Relaxed crystal structures

K3YF6 (P21/c), relaxed in r2SCAN:
{"group": "P2_1/n", "cell": {"a": 6.292, "b": 6.569, "c": 8.95, "beta": 91.38}, "sites": [["Y", "2a", 0, 0, 0], ["K", "2d", 0, 0, 0.5], ["K", "4e", 0.5203, 0.9444, 0.2428], ["F", "4e", 0.1214, 0.0638, 0.2248], ["F", "4e", 0.7212, 0.1788, 0.0507], ["F", "4e", 0.1718, 0.2673, 0.9227]]}

KAuF2 (I41/amd), relaxed in r2SCAN:
{"group": "I4_1/amd", "origin": 1, "cell": {"a": 5.884, "c": 9.11}, "sites": [["Au", "4a", 0, 0, 0], ["K", "4b", 0, 0, 0.5], ["F", "8e", 0, 0, 0.2211]]}
